Relaxed structures from a DFT study of these cases:
- the etch step (*Si)SiF3 + F2(g) → *SiF + SiF4(g) (F2 breaking the last Si-Si back bond; once the site has reacted with 2 F2) on Si(100)-(2×1), with one F on each dimer atom
- the etch step F2(g) → F (on a further Si) + F (on a further Si and a further Si), with the surface's Si-Si parted (the first reaction of F2 near the Si-Si back bond of (*Si)SiF3; once the site has reacted with 2 F2) on Si(100)-(2×1), with one F on each dimer atom

They can include metastable forms and reference structures, such as a clean host or a free molecule. Learned potentials proposed many of the starting structures, and made any amorphous part.

A slab (F8H16Si56), relaxed in r2SCAN+rVV10 with the first 32 atoms held:
80
Lattice="10.8715 0 0 0 10.8715 0 0 0 22.5" pbc="T T F"
H 0.806 0.806 6.004
H 6.24 0.804 6
H 1.912 1.912 6.004
H 7.35 1.914 6
H 3.523 3.523 6.004
H 8.957 3.522 6
H 4.63 4.63 6.004
H 10.068 4.632 6
H 0.804 6.24 6
H 6.241 6.241 6.004
H 1.914 7.35 6
H 7.348 7.348 6.004
H 3.522 8.957 6
H 8.959 8.959 6.004
H 4.632 10.068 6
H 10.066 10.066 6.004
Si 0 0 6.927
Si 5.436 0 6.927
Si 2.718 2.718 6.927
Si 8.154 2.718 6.927
Si 0 5.436 6.927
Si 5.436 5.436 6.927
Si 2.718 8.154 6.927
Si 8.154 8.154 6.927
Si 4.077 1.359 8.286
Si 9.513 1.359 8.286
Si 1.359 4.077 8.286
Si 6.795 4.077 8.286
Si 4.077 6.795 8.286
Si 9.513 6.795 8.286
Si 1.359 9.513 8.286
Si 6.795 9.513 8.286
Si 8.134 0.02 9.643
Si 5.455 2.698 9.643
Si 10.852 2.738 9.643
Si 8.173 5.416 9.643
Si 2.698 5.455 9.643
Si 0.02 8.134 9.643
Si 5.416 8.173 9.643
Si 2.738 10.852 9.643
Si 1.359 1.359 10.93
Si 4.077 4.077 10.93
Si 6.795 6.795 10.93
Si 9.513 9.512 10.93
Si 6.795 1.359 11.069
Si 9.513 4.077 11.069
Si 1.359 6.795 11.069
Si 4.077 9.513 11.069
Si 0 0 12.257
Si 2.718 2.718 12.258
Si 5.436 5.436 12.257
Si 8.154 8.154 12.257
Si 5.436 0 12.46
Si 8.154 2.718 12.46
Si 0 5.436 12.46
Si 2.718 8.154 12.46
Si 9.568 1.303 13.727
Si 4.021 1.415 13.727
Si 1.415 4.021 13.727
Si 6.739 4.133 13.727
Si 4.132 6.739 13.727
Si 9.457 6.85 13.727
Si 6.85 9.457 13.727
Si 1.303 9.568 13.727
Si 2.215 0.503 14.931
Si 0.503 2.215 14.931
Si 4.933 3.221 14.93
Si 3.221 4.933 14.93
Si 7.651 5.939 14.931
Si 5.938 7.651 14.931
Si 10.369 8.657 14.93
Si 8.656 10.369 14.93
F 2.604 0.113 16.434
F 0.114 2.605 16.434
F 5.323 2.831 16.434
F 2.831 5.323 16.434
F 8.041 5.549 16.434
F 5.549 8.04 16.434
F 10.758 8.267 16.434
F 8.267 10.759 16.434

A slab (F10H16Si56), relaxed in r2SCAN+rVV10 with the first 32 atoms held:
82
Lattice="10.8715 0 0 0 10.8715 0 0 0 22.5" pbc="T T F"
H 0.806 0.806 6.004
H 6.24 0.804 6
H 1.912 1.912 6.004
H 7.35 1.914 6
H 3.523 3.523 6.004
H 8.957 3.522 6
H 4.63 4.63 6.004
H 10.068 4.632 6
H 0.804 6.24 6
H 6.241 6.241 6.004
H 1.914 7.35 6
H 7.348 7.348 6.004
H 3.522 8.957 6
H 8.959 8.959 6.004
H 4.632 10.068 6
H 10.066 10.066 6.004
Si 0 0 6.927
Si 5.436 0 6.927
Si 2.718 2.718 6.927
Si 8.154 2.718 6.927
Si 0 5.436 6.927
Si 5.436 5.436 6.927
Si 2.718 8.154 6.927
Si 8.154 8.154 6.927
Si 4.077 1.359 8.286
Si 9.513 1.359 8.286
Si 1.359 4.077 8.286
Si 6.795 4.077 8.286
Si 4.077 6.795 8.286
Si 9.513 6.795 8.286
Si 1.359 9.513 8.286
Si 6.795 9.513 8.286
Si 8.135 0.018 9.646
Si 5.459 2.695 9.644
Si 10.866 2.731 9.64
Si 8.159 5.423 9.64
Si 2.695 5.459 9.644
Si 0.018 8.135 9.646
Si 5.422 8.159 9.64
Si 2.731 10.866 9.641
Si 4.077 4.077 10.925
Si 9.513 9.513 10.939
Si 1.375 1.376 10.961
Si 9.513 4.077 11.03
Si 6.778 6.778 10.961
Si 4.077 9.513 11.03
Si 6.796 1.358 11.073
Si 1.358 6.796 11.073
Si 0.006 0.006 12.266
Si 2.748 2.748 12.296
Si 5.406 5.405 12.296
Si 8.148 8.147 12.266
Si 8.181 2.728 12.435
Si 10.845 5.425 12.436
Si 2.728 8.18 12.435
Si 5.425 10.845 12.436
Si 9.564 1.302 13.729
Si 4.013 1.371 13.721
Si 1.371 4.012 13.721
Si 6.784 4.141 13.721
Si 4.141 6.782 13.721
Si 9.462 6.852 13.729
Si 6.851 9.462 13.729
Si 1.302 9.563 13.729
Si 2.204 0.487 14.949
Si 0.487 2.203 14.949
Si 7.667 5.95 14.949
Si 5.95 7.666 14.949
Si 10.361 8.664 14.926
Si 8.665 10.361 14.924
Si 5.57 2.584 14.99
Si 2.584 5.569 14.99
F 6.654 1.5 15.455
F 1.5 6.654 15.453
F 4.987 3.171 16.337
F 3.165 4.989 16.341
F 2.61 0.102 16.448
F 0.102 2.608 16.449
F 8.052 5.544 16.448
F 5.545 8.051 16.448
F 10.647 8.38 16.472
F 8.378 10.647 16.47

A slab (F12H16Si56), relaxed in r2SCAN+rVV10 with the first 32 atoms held:
84
Lattice="10.8715 0 0 0 10.8715 0 0 0 22.5" pbc="T T F"
H 0.806 0.806 6.004
H 6.24 0.804 6
H 1.912 1.912 6.004
H 7.35 1.914 6
H 3.523 3.523 6.004
H 8.957 3.522 6
H 4.63 4.63 6.004
H 10.068 4.632 6
H 0.804 6.24 6
H 6.241 6.241 6.004
H 1.914 7.35 6
H 7.348 7.348 6.004
H 3.522 8.957 6
H 8.959 8.959 6.004
H 4.632 10.068 6
H 10.066 10.066 6.004
Si 0 0 6.927
Si 5.436 0 6.927
Si 2.718 2.718 6.927
Si 8.154 2.718 6.927
Si 0 5.436 6.927
Si 5.436 5.436 6.927
Si 2.718 8.154 6.927
Si 8.154 8.154 6.927
Si 4.077 1.359 8.286
Si 9.513 1.359 8.286
Si 1.359 4.077 8.286
Si 6.795 4.077 8.286
Si 4.077 6.795 8.286
Si 9.513 6.795 8.286
Si 1.359 9.513 8.286
Si 6.795 9.513 8.286
Si 8.132 0.027 9.646
Si 0 2.72 9.635
Si 5.454 2.705 9.65
Si 8.132 5.43 9.618
Si 2.705 5.455 9.647
Si 0.033 8.133 9.637
Si 5.419 8.157 9.647
Si 2.738 10.862 9.663
Si 9.536 9.523 10.911
Si 1.401 1.406 10.988
Si 9.44 4.034 10.962
Si 4.092 4.096 10.954
Si 6.773 6.775 10.97
Si 6.78 1.363 11.077
Si 1.362 6.784 11.069
Si 4.074 9.482 11.067
Si 8.166 8.166 12.223
Si 10.742 5.411 12.295
Si 0.036 10.869 12.251
Si 2.756 2.812 12.362
Si 5.434 5.401 12.351
Si 5.411 10.864 12.443
Si 8.168 2.717 12.455
Si 2.735 8.124 12.496
Si 1.179 4.045 13.643
Si 9.596 1.285 13.708
Si 9.469 6.845 13.66
Si 6.932 9.527 13.671
Si 1.337 9.572 13.728
Si 4.029 1.403 13.772
Si 6.806 4.142 13.792
Si 4.229 6.807 13.801
F 1.633 5.338 14.561
Si 0.477 2.214 14.949
Si 6.065 7.775 14.902
Si 10.42 8.607 14.883
Si 8.745 10.333 14.914
Si 2.206 0.509 14.966
Si 7.709 5.998 14.953
Si 5.672 2.498 15.058
F 6.809 1.369 15.203
F 3.365 4.049 15.596
Si 3.677 5.613 15.745
F 0.07 2.621 16.441
F 8.15 5.633 16.444
F 10.793 8.181 16.379
F 5.639 8.254 16.372
F 2.58 0.118 16.471
F 5.061 5.562 16.532
F 8.446 10.604 16.46
F 5.351 2.808 16.572
F 2.656 6.286 16.726

A slab (F12H16Si56), relaxed in r2SCAN+rVV10 with the first 32 atoms held:
84
Lattice="10.8715 0 0 0 10.8715 0 0 0 22.5" pbc="T T F"
H 0.81 0.81 6
H 6.24 0.8 6
H 1.91 1.91 6
H 7.35 1.91 6
H 3.52 3.52 6
H 8.96 3.52 6
H 4.63 4.63 6
H 10.07 4.63 6
H 0.8 6.24 6
H 6.24 6.24 6
H 1.91 7.35 6
H 7.35 7.35 6
H 3.52 8.96 6
H 8.96 8.96 6
H 4.63 10.07 6
H 10.07 10.07 6
Si 0 0 6.93
Si 5.44 0 6.93
Si 2.72 2.72 6.93
Si 8.15 2.72 6.93
Si 0 5.44 6.93
Si 5.44 5.44 6.93
Si 2.72 8.15 6.93
Si 8.15 8.15 6.93
Si 4.08 1.36 8.29
Si 9.51 1.36 8.29
Si 1.36 4.08 8.29
Si 6.79 4.08 8.29
Si 4.08 6.79 8.29
Si 9.51 6.79 8.29
Si 1.36 9.51 8.29
Si 6.79 9.51 8.29
Si 8.132 0.019 9.648
Si 5.455 2.708 9.649
Si 10.854 2.739 9.636
Si 2.698 5.459 9.65
Si 0.024 8.13 9.65
Si 2.741 10.848 9.616
Si 8.153 5.425 9.674
Si 5.424 8.153 9.651
Si 1.335 1.312 10.895
Si 4.056 4.068 10.942
Si 9.498 9.493 10.931
Si 6.734 6.758 11.01
Si 4.094 9.534 11.024
Si 6.802 1.379 11.07
Si 9.547 4.096 11.068
Si 1.389 6.815 11.085
Si 2.713 2.644 12.199
Si 8.148 8.135 12.27
Si 10.853 10.861 12.257
Si 8.172 2.756 12.442
Si 5.333 5.395 12.378
Si 2.747 8.23 12.437
Si 5.437 10.87 12.436
Si 0.044 5.449 12.486
Si 9.564 1.324 13.707
Si 3.996 1.376 13.706
Si 1.398 3.885 13.66
Si 9.486 6.863 13.74
Si 6.907 9.525 13.711
Si 1.302 9.588 13.731
Si 6.772 4.148 13.751
Si 4.168 6.912 13.78
F 2.632 4.464 14.576
Si 7.688 5.967 14.946
Si 6.047 7.746 14.924
Si 10.366 8.688 14.932
Si 8.69 10.407 14.927
Si 2.202 0.498 14.964
Si 0.469 2.182 14.954
Si 5.456 2.673 15.01
F 1.303 6.374 15.467
F 6.459 1.616 15.669
Si 2.849 6.693 15.694
F 4.723 3.407 16.207
F 2.817 8.195 16.206
F 0.067 2.621 16.438
F 5.665 8.084 16.444
F 2.618 0.156 16.467
F 8.049 5.576 16.455
F 10.671 8.394 16.474
F 8.371 10.721 16.46
F 3.376 5.801 16.868

A slab (F10H16Si55), relaxed in r2SCAN+rVV10 with the first 32 atoms held:
81
Lattice="10.8715 0 0 0 10.8715 0 0 0 22.5" pbc="T T F"
H 0.81 0.81 6
H 6.24 0.8 6
H 1.91 1.91 6
H 7.35 1.91 6
H 3.52 3.52 6
H 8.96 3.52 6
H 4.63 4.63 6
H 10.07 4.63 6
H 0.8 6.24 6
H 6.24 6.24 6
H 1.91 7.35 6
H 7.35 7.35 6
H 3.52 8.96 6
H 8.96 8.96 6
H 4.63 10.07 6
H 10.07 10.07 6
Si 0 0 6.93
Si 5.44 0 6.93
Si 2.72 2.72 6.93
Si 8.15 2.72 6.93
Si 0 5.44 6.93
Si 5.44 5.44 6.93
Si 2.72 8.15 6.93
Si 8.15 8.15 6.93
Si 4.08 1.36 8.29
Si 9.51 1.36 8.29
Si 1.36 4.08 8.29
Si 6.79 4.08 8.29
Si 4.08 6.79 8.29
Si 9.51 6.79 8.29
Si 1.36 9.51 8.29
Si 6.79 9.51 8.29
Si 8.13 0.019 9.647
Si -0.001 2.725 9.647
Si 8.171 5.413 9.623
Si 2.702 5.45 9.647
Si 0.024 8.123 9.644
Si 5.414 8.169 9.64
Si 2.725 0.009 9.672
Si 5.444 2.7 9.653
Si 6.826 6.809 10.91
Si 9.53 9.518 10.92
Si 1.39 1.427 11.019
Si 9.486 4.046 11.02
Si 4.076 4.087 10.953
Si 6.775 1.352 11.072
Si 1.353 6.768 11.073
Si 4.065 9.497 11.059
Si 5.489 5.432 12.221
Si 8.16 8.172 12.251
Si 0.017 10.864 12.259
Si 8.154 2.706 12.444
Si 2.731 2.847 12.41
Si 10.805 5.404 12.407
Si 2.722 8.124 12.461
Si 5.401 10.861 12.452
Si 9.499 1.216 13.703
Si 6.771 4.145 13.717
Si 4.26 6.784 13.668
Si 9.445 6.836 13.696
Si 1.304 9.533 13.721
Si 6.843 9.463 13.712
Si 3.993 1.387 13.755
Si 1.14 3.965 13.822
F 3.571 5.691 14.625
Si 7.672 5.946 14.946
Si 5.99 7.685 14.949
Si 10.37 8.615 14.908
Si 8.644 10.303 14.934
Si 2.186 0.446 14.956
Si 0.384 2.058 14.953
Si 5.449 2.709 15.028
F 1.421 4.875 15.117
F 6.485 1.724 15.743
F 4.675 3.481 16.177
F 8.083 5.536 16.437
F 5.564 8.081 16.439
F 10.753 8.227 16.412
F 2.59 0.058 16.454
F 0 2.453 16.455
F 8.332 10.638 16.464

A slab (F10H16Si55), relaxed in r2SCAN+rVV10 with the first 32 atoms held:
81
Lattice="10.8715 0 0 0 10.8715 0 0 0 22.5" pbc="T T F"
H 0.81 0.81 6
H 6.24 0.8 6
H 1.91 1.91 6
H 7.35 1.91 6
H 3.52 3.52 6
H 8.96 3.52 6
H 4.63 4.63 6
H 10.07 4.63 6
H 0.8 6.24 6
H 6.24 6.24 6
H 1.91 7.35 6
H 7.35 7.35 6
H 3.52 8.96 6
H 8.96 8.96 6
H 4.63 10.07 6
H 10.07 10.07 6
Si 0 0 6.93
Si 5.44 0 6.93
Si 2.72 2.72 6.93
Si 8.15 2.72 6.93
Si 0 5.44 6.93
Si 5.44 5.44 6.93
Si 2.72 8.15 6.93
Si 8.15 8.15 6.93
Si 4.08 1.36 8.29
Si 9.51 1.36 8.29
Si 1.36 4.08 8.29
Si 6.79 4.08 8.29
Si 4.08 6.79 8.29
Si 9.51 6.79 8.29
Si 1.36 9.51 8.29
Si 6.79 9.51 8.29
Si 8.131 0.02 9.647
Si 10.855 2.738 9.637
Si 2.704 5.453 9.647
Si 0.027 8.126 9.644
Si 2.74 10.852 9.619
Si 5.453 2.71 9.653
Si 8.143 5.427 9.675
Si 5.427 8.153 9.65
Si 1.345 1.326 10.906
Si 9.505 9.494 10.921
Si 4.065 4.077 10.954
Si 6.726 6.763 11.022
Si 4.105 9.539 11.02
Si 6.802 1.379 11.072
Si 9.529 4.086 11.059
Si 1.386 6.801 11.073
Si 2.719 2.662 12.22
Si 10.853 10.865 12.248
Si 8.161 8.136 12.261
Si 5.447 0 12.444
Si 5.306 5.422 12.412
Si 2.748 8.221 12.409
Si 8.165 2.752 12.453
Si 0.029 5.431 12.46
Si 9.564 1.311 13.712
Si 4.007 1.382 13.717
Si 1.369 3.894 13.667
Si 9.493 6.848 13.721
Si 6.938 9.527 13.705
Si 1.316 9.581 13.696
Si 6.767 4.16 13.756
Si 4.187 7.013 13.824
F 2.468 4.586 14.617
Si 2.206 0.482 14.947
Si 10.41 8.655 14.908
Si 8.723 10.382 14.934
Si 0.47 2.166 14.951
Si 5.444 2.703 15.028
Si 7.707 5.967 14.957
Si 6.095 7.77 14.954
F 3.28 6.733 15.121
F 6.429 1.665 15.742
F 4.673 3.475 16.178
F 2.615 0.07 16.438
F 0.071 2.589 16.441
F 10.8 8.272 16.412
F 8.096 5.563 16.455
F 5.7 8.154 16.456
F 8.39 10.694 16.465

A slab (F12H16Si56), relaxed in r2SCAN+rVV10 with the first 32 atoms held:
84
Lattice="10.8715 0 0 0 10.8715 0 0 0 27.5" pbc="T T F"
H 0.81 0.81 6
H 6.24 0.8 6
H 1.91 1.91 6
H 7.35 1.91 6
H 3.52 3.52 6
H 8.96 3.52 6
H 4.63 4.63 6
H 10.07 4.63 6
H 0.8 6.24 6
H 6.24 6.24 6
H 1.91 7.35 6
H 7.35 7.35 6
H 3.52 8.96 6
H 8.96 8.96 6
H 4.63 10.07 6
H 10.07 10.07 6
Si 0 0 6.93
Si 5.44 0 6.93
Si 2.72 2.72 6.93
Si 8.15 2.72 6.93
Si 0 5.44 6.93
Si 5.44 5.44 6.93
Si 2.72 8.15 6.93
Si 8.15 8.15 6.93
Si 4.08 1.36 8.29
Si 9.51 1.36 8.29
Si 1.36 4.08 8.29
Si 6.79 4.08 8.29
Si 4.08 6.79 8.29
Si 9.51 6.79 8.29
Si 1.36 9.51 8.29
Si 6.79 9.51 8.29
Si 8.132 0.019 9.648
Si 5.455 2.708 9.649
Si 10.854 2.739 9.636
Si 2.698 5.459 9.65
Si 0.024 8.13 9.65
Si 2.741 10.848 9.616
Si 8.153 5.425 9.674
Si 5.424 8.153 9.651
Si 1.335 1.312 10.895
Si 4.056 4.068 10.942
Si 9.498 9.493 10.931
Si 6.734 6.758 11.01
Si 4.094 9.534 11.024
Si 6.802 1.379 11.07
Si 9.547 4.096 11.068
Si 1.389 6.815 11.085
Si 2.713 2.644 12.199
Si 8.148 8.135 12.27
Si 10.853 10.861 12.257
Si 8.172 2.756 12.442
Si 5.333 5.395 12.378
Si 2.747 8.23 12.437
Si 5.437 10.87 12.436
Si 0.044 5.449 12.486
Si 9.564 1.324 13.707
Si 3.996 1.376 13.706
Si 1.398 3.885 13.66
Si 9.486 6.863 13.74
Si 6.907 9.525 13.711
Si 1.302 9.588 13.731
Si 6.772 4.148 13.751
Si 4.168 6.912 13.78
F 2.632 4.464 14.576
Si 7.688 5.967 14.946
Si 6.047 7.746 14.924
Si 10.366 8.688 14.932
Si 8.69 10.407 14.927
Si 2.202 0.498 14.964
Si 0.469 2.182 14.954
Si 5.456 2.673 15.01
F 1.303 6.374 15.467
F 6.459 1.616 15.669
Si 2.849 6.693 15.694
F 4.723 3.407 16.207
F 2.816 8.195 16.206
F 0.067 2.622 16.438
F 5.665 8.084 16.444
F 2.618 0.156 16.467
F 8.049 5.576 16.455
F 10.671 8.393 16.474
F 8.371 10.72 16.46
F 3.376 5.801 16.868

A slab (F14H16Si56), relaxed in r2SCAN+rVV10 with the first 32 atoms held:
86
Lattice="10.8715 0 0 0 10.8715 0 0 0 27.5" pbc="T T F"
H 0.81 0.81 6
H 6.24 0.8 6
H 1.91 1.91 6
H 7.35 1.91 6
H 3.52 3.52 6
H 8.96 3.52 6
H 4.63 4.63 6
H 10.07 4.63 6
H 0.8 6.24 6
H 6.24 6.24 6
H 1.91 7.35 6
H 7.35 7.35 6
H 3.52 8.96 6
H 8.96 8.96 6
H 4.63 10.07 6
H 10.07 10.07 6
Si 0 0 6.93
Si 5.44 0 6.93
Si 2.72 2.72 6.93
Si 8.15 2.72 6.93
Si 0 5.44 6.93
Si 5.44 5.44 6.93
Si 2.72 8.15 6.93
Si 8.15 8.15 6.93
Si 4.08 1.36 8.29
Si 9.51 1.36 8.29
Si 1.36 4.08 8.29
Si 6.79 4.08 8.29
Si 4.08 6.79 8.29
Si 9.51 6.79 8.29
Si 1.36 9.51 8.29
Si 6.79 9.51 8.29
Si 8.132 0.018 9.648
Si 5.454 2.708 9.649
Si 10.855 2.739 9.637
Si 2.697 5.459 9.65
Si 0.024 8.129 9.65
Si 2.74 10.849 9.616
Si 8.154 5.425 9.673
Si 5.424 8.153 9.651
Si 1.335 1.314 10.897
Si 4.053 4.066 10.942
Si 9.498 9.491 10.931
Si 6.736 6.759 11.008
Si 4.094 9.536 11.023
Si 6.803 1.379 11.069
Si 9.548 4.097 11.068
Si 1.387 6.813 11.087
Si 2.709 2.646 12.205
Si 8.149 8.133 12.273
Si 10.854 10.86 12.256
Si 5.438 0.001 12.435
Si 8.174 2.755 12.441
Si 5.335 5.394 12.372
Si 2.747 8.23 12.433
Si 0.043 5.447 12.49
Si 9.567 1.324 13.706
Si 3.997 1.376 13.706
Si 1.395 3.887 13.67
Si 6.77 4.146 13.748
Si 9.486 6.861 13.746
Si 6.911 9.531 13.709
Si 1.301 9.586 13.73
Si 4.178 6.916 13.769
F 2.629 4.469 14.583
Si 7.678 5.97 14.94
Si 6.049 7.753 14.916
Si 10.367 8.687 14.936
Si 8.694 10.409 14.929
Si 2.205 0.494 14.962
Si 0.471 2.176 14.959
Si 5.455 2.675 15.011
F 1.312 6.417 15.397
F 6.459 1.62 15.672
Si 2.855 6.706 15.675
F 4.722 3.412 16.205
F 2.83 8.204 16.199
F 0.064 2.584 16.45
F 5.665 8.083 16.438
F 2.62 0.154 16.466
F 8.005 5.581 16.46
F 10.676 8.392 16.477
F 8.371 10.724 16.461
F 3.351 5.805 16.856
F 10.328 5.309 17.356
F 0.762 5.129 17.83

A slab (F14H16Si56), relaxed in r2SCAN+rVV10 with the first 32 atoms held:
86
Lattice="10.8715 0 0 0 10.8715 0 0 0 27.5" pbc="T T F"
H 0.81 0.81 6
H 6.24 0.8 6
H 1.91 1.91 6
H 7.35 1.91 6
H 3.52 3.52 6
H 8.96 3.52 6
H 4.63 4.63 6
H 10.07 4.63 6
H 0.8 6.24 6
H 6.24 6.24 6
H 1.91 7.35 6
H 7.35 7.35 6
H 3.52 8.96 6
H 8.96 8.96 6
H 4.63 10.07 6
H 10.07 10.07 6
Si 0 0 6.93
Si 5.44 0 6.93
Si 2.72 2.72 6.93
Si 8.15 2.72 6.93
Si 0 5.44 6.93
Si 5.44 5.44 6.93
Si 2.72 8.15 6.93
Si 8.15 8.15 6.93
Si 4.08 1.36 8.29
Si 9.51 1.36 8.29
Si 1.36 4.08 8.29
Si 6.79 4.08 8.29
Si 4.08 6.79 8.29
Si 9.51 6.79 8.29
Si 1.36 9.51 8.29
Si 6.79 9.51 8.29
Si 8.132 0.019 9.648
Si 5.455 2.708 9.65
Si 10.854 2.739 9.636
Si 2.699 5.459 9.65
Si 0.024 8.13 9.65
Si 2.741 10.847 9.615
Si 8.153 5.425 9.673
Si 5.424 8.152 9.651
Si 1.335 1.312 10.895
Si 4.056 4.068 10.943
Si 9.498 9.493 10.931
Si 6.733 6.758 11.009
Si 4.095 9.534 11.024
Si 6.803 1.379 11.071
Si 9.547 4.096 11.068
Si 1.389 6.815 11.085
Si 2.712 2.642 12.198
Si 8.147 8.134 12.27
Si 10.853 10.861 12.257
Si 8.172 2.756 12.442
Si 5.333 5.396 12.379
Si 2.748 8.23 12.437
Si 5.438 10.87 12.436
Si 0.044 5.448 12.485
Si 9.565 1.325 13.708
Si 3.996 1.376 13.706
Si 1.399 3.885 13.658
Si 9.485 6.862 13.738
Si 6.908 9.525 13.711
Si 1.303 9.588 13.731
Si 6.772 4.148 13.753
Si 4.17 6.913 13.781
F 2.637 4.463 14.57
Si 7.688 5.968 14.947
Si 6.048 7.747 14.925
Si 10.366 8.687 14.928
Si 8.691 10.407 14.926
Si 2.203 0.498 14.965
Si 0.471 2.184 14.956
Si 5.457 2.672 15.011
F 1.303 6.376 15.436
F 6.461 1.613 15.666
Si 2.845 6.692 15.691
F 4.725 3.402 16.21
F 2.812 8.192 16.206
F 0.068 2.624 16.439
F 5.664 8.085 16.444
F 2.619 0.155 16.467
F 8.052 5.578 16.455
F 10.67 8.391 16.473
F 8.373 10.718 16.461
F 3.367 5.791 16.86
F 0.947 6.884 18.265
F 1.548 6.078 19.239

A slab (F14H16Si56), relaxed in r2SCAN+rVV10 with the first 32 atoms held:
86
Lattice="10.8715 0 0 0 10.8715 0 0 0 27.5" pbc="T T F"
H 0.81 0.81 6
H 6.24 0.8 6
H 1.91 1.91 6
H 7.35 1.91 6
H 3.52 3.52 6
H 8.96 3.52 6
H 4.63 4.63 6
H 10.07 4.63 6
H 0.8 6.24 6
H 6.24 6.24 6
H 1.91 7.35 6
H 7.35 7.35 6
H 3.52 8.96 6
H 8.96 8.96 6
H 4.63 10.07 6
H 10.07 10.07 6
Si 0 0 6.93
Si 5.44 0 6.93
Si 2.72 2.72 6.93
Si 8.15 2.72 6.93
Si 0 5.44 6.93
Si 5.44 5.44 6.93
Si 2.72 8.15 6.93
Si 8.15 8.15 6.93
Si 4.08 1.36 8.29
Si 9.51 1.36 8.29
Si 1.36 4.08 8.29
Si 6.79 4.08 8.29
Si 4.08 6.79 8.29
Si 9.51 6.79 8.29
Si 1.36 9.51 8.29
Si 6.79 9.51 8.29
Si 8.129 0.019 9.648
Si 5.454 2.707 9.649
Si 10.857 2.738 9.637
Si 0.023 8.13 9.649
Si 2.741 10.848 9.616
Si 8.154 5.425 9.673
Si 2.698 5.457 9.65
Si 5.424 8.155 9.65
Si 1.338 1.313 10.899
Si 4.054 4.063 10.944
Si 9.496 9.493 10.929
Si 6.735 6.762 11.006
Si 4.096 9.536 11.025
Si 6.799 1.377 11.072
Si 9.55 4.096 11.067
Si 1.389 6.815 11.084
Si 2.719 2.637 12.211
Si 8.148 8.135 12.272
Si 10.849 10.863 12.254
Si 8.171 2.756 12.436
Si 5.33 5.401 12.368
Si 2.746 8.232 12.435
Si 5.435 10.87 12.444
Si 0.048 5.448 12.485
Si 9.558 1.323 13.705
Si 3.998 1.37 13.73
Si 1.401 3.886 13.661
Si 6.77 4.157 13.734
Si 9.491 6.863 13.738
Si 6.907 9.524 13.716
Si 1.298 9.589 13.725
Si 4.168 6.913 13.777
F 2.635 4.458 14.584
Si 7.693 5.962 14.938
Si 6.053 7.737 14.917
Si 10.368 8.688 14.932
Si 8.691 10.406 14.931
Si 2.183 0.497 14.97
Si 0.459 2.188 14.95
Si 5.486 2.669 15.004
F 1.312 6.371 15.475
F 6.548 1.626 15.591
Si 2.859 6.687 15.697
F 4.79 3.373 16.239
F 2.835 8.185 16.219
F 0.055 2.628 16.434
F 8.047 5.564 16.446
F 5.678 8.053 16.447
F 2.537 0.139 16.483
F 10.677 8.392 16.472
F 8.378 10.714 16.466
F 3.394 5.785 16.86
F 5.25 10.4 17.242
F 4.984 0.806 17.753
